Relaxed structures: I4/mmm MoSi2(001) on R-3m BaTiF6(10-10)

5 cells of MoSi2(001) on 1 of BaTiF6(10-10), with [2-10] along [0001]; the film is strained by +2.7% and +0.4% in the plane and −0.2% along its normal. The learned potential PET-MAD placed the film on the substrate, for up to three pairs of terminations. DFT then relaxed up to 6 Å on each side of the interface, with the rest of the substrate held and the rest of the film rigid, and the same atoms of each slab alone.

The interface (9 Ba, 54 F, 15 Mo, 30 Si and 9 Ti atoms), relaxed in r2SCAN+rVV10:
117
Lattice="7.1765 0 0 0 7.3458 0 0 0 44.8" pbc="T T F"
F 4.718 0.002 6.577
F 7.165 1.252 7.233
F 0.005 6.113 7.234
Ti 6.004 0.004 7.903
Ba 2.388 0.004 8.186
F 4.875 1.337 8.721
F 7.14 3.68 8.744
F 4.883 6.009 8.721
F 2.309 2.408 9.273
F 2.312 4.944 9.276
F 7.057 0.005 9.5
Ti 1.176 3.676 10.097
Ba 4.8 3.675 10.156
F 2.444 0.002 10.822
F 0.134 2.379 10.937
F 0.132 4.972 10.937
F 4.696 1.285 11.546
F 4.697 6.062 11.546
F 2.383 3.676 11.553
Ba 7.161 0.002 12.238
Ti 3.585 0 12.319
F 4.849 3.673 12.928
F 2.457 1.294 13.048
F 2.457 6.052 13.048
F 7.111 2.379 13.675
F 7.111 4.967 13.675
F 4.719 0 13.795
Ba 2.392 3.673 14.422
Ti 5.981 3.673 14.422
F 0.065 0 15.049
F 4.849 2.379 15.169
F 4.849 4.967 15.169
F 2.327 1.294 15.796
F 2.327 6.052 15.796
F 7.111 3.673 15.916
Ti 1.196 0 16.543
Ba 4.784 0 16.543
F 2.457 3.673 17.169
F 0.065 1.294 17.29
F 0.065 6.052 17.29
F 4.719 2.379 17.916
F 4.719 4.967 17.916
F 2.327 0 18.036
Ba 0 3.673 18.663
Ti 3.588 3.673 18.663
F 4.849 0 19.29
F 2.457 2.379 19.41
F 2.457 4.967 19.41
F 7.111 1.294 20.037
F 7.111 6.052 20.037
F 4.719 3.673 20.157
Ti 5.98 0.017 20.768
Ba 2.389 7.316 20.759
F 4.832 1.322 21.469
F 0.06 3.579 21.565
F 4.876 6.096 21.631
F 2.346 4.786 22.007
F 7.142 0.065 22.27
F 2.28 2.199 22.399
Ba 4.821 3.676 22.855
Ti 1.266 3.651 23.024
F 2.473 6.91 23.564
F 0.132 5.001 23.727
F 0.098 2.464 23.941
F 4.807 1.177 24.075
F 2.496 3.884 24.37
F 4.774 5.882 24.643
Ba 0.096 0.01 24.884
Ti 3.643 0.007 24.939
F 2.485 1.311 25.476
F 2.479 6.262 26.32
F 4.997 0.392 26.451
Si 0.844 1.891 28.101
Si 6.569 4.798 28.065
Si 2.264 6.274 28.118
Si 5.16 0.364 28.211
Si 3.702 3.327 28.172
Mo 3.008 1.121 29.322
Mo 5.867 2.592 29.341
Mo 1.545 4.075 29.323
Mo 4.408 5.527 29.318
Mo 0.127 7.007 29.319
Si 0.827 1.855 30.599
Si 3.706 3.328 30.622
Si 6.587 4.811 30.589
Si 2.28 6.26 30.635
Si 5.146 0.402 30.662
Si 2.985 1.125 31.916
Si 5.865 2.605 31.913
Si 1.551 4.062 31.912
Si 4.43 5.532 31.915
Si 0.124 7.001 31.916
Mo 5.144 0.392 33.205
Mo 0.838 1.861 33.205
Mo 3.709 3.33 33.205
Mo 6.58 4.8 33.205
Mo 2.273 6.269 33.205
Si 2.991 1.126 34.472
Si 5.861 2.595 34.472
Si 1.555 4.065 34.472
Si 4.426 5.534 34.472
Si 0.12 7.003 34.472
Si 5.148 0.392 35.764
Si 0.842 1.861 35.764
Si 3.713 3.33 35.764
Si 6.583 4.799 35.764
Si 2.278 6.268 35.764
Mo 2.995 1.127 37.025
Mo 5.866 2.596 37.025
Mo 1.56 4.065 37.025
Mo 4.43 5.534 37.025
Mo 0.124 7.003 37.025
Si 5.149 0.391 38.241
Si 0.844 1.86 38.241
Si 3.714 3.329 38.241
Si 6.585 4.799 38.241
Si 2.279 6.268 38.241

The strained slab of I4/mmm MoSi2(001) alone (15 Mo and 30 Si atoms), relaxed in r2SCAN+rVV10:
45
Lattice="7.1765 0 0 0 7.3458 0 0 0 24" pbc="T T F"
Si 5.163 0.394 6.96
Si 0.857 1.863 6.96
Si 3.728 3.332 6.96
Si 6.598 4.801 6.96
Si 2.292 6.27 6.961
Mo 3.01 1.128 8.134
Mo 5.881 2.597 8.134
Mo 1.575 4.066 8.134
Mo 4.445 5.536 8.134
Mo 0.139 7.005 8.134
Si 5.163 0.393 9.424
Si 0.857 1.863 9.424
Si 3.728 3.332 9.424
Si 6.598 4.801 9.424
Si 2.292 6.27 9.424
Si 3.009 1.128 10.715
Si 5.88 2.597 10.715
Si 1.574 4.066 10.715
Si 4.445 5.535 10.715
Si 0.139 7.004 10.715
Mo 5.162 0.393 12.004
Mo 0.857 1.862 12.004
Mo 3.727 3.332 12.004
Mo 6.598 4.801 12.004
Mo 2.292 6.27 12.004
Si 3.009 1.128 13.272
Si 5.88 2.597 13.272
Si 1.574 4.066 13.272
Si 4.444 5.535 13.272
Si 0.139 7.004 13.272
Si 5.167 0.393 14.563
Si 0.861 1.862 14.563
Si 3.731 3.331 14.563
Si 6.602 4.801 14.563
Si 2.296 6.27 14.563
Mo 3.013 1.128 15.825
Mo 5.884 2.597 15.825
Mo 1.578 4.066 15.825
Mo 4.449 5.535 15.825
Mo 0.143 7.005 15.825
Si 5.168 0.392 17.041
Si 0.862 1.862 17.041
Si 3.733 3.331 17.041
Si 6.603 4.8 17.041
Si 2.297 6.269 17.041
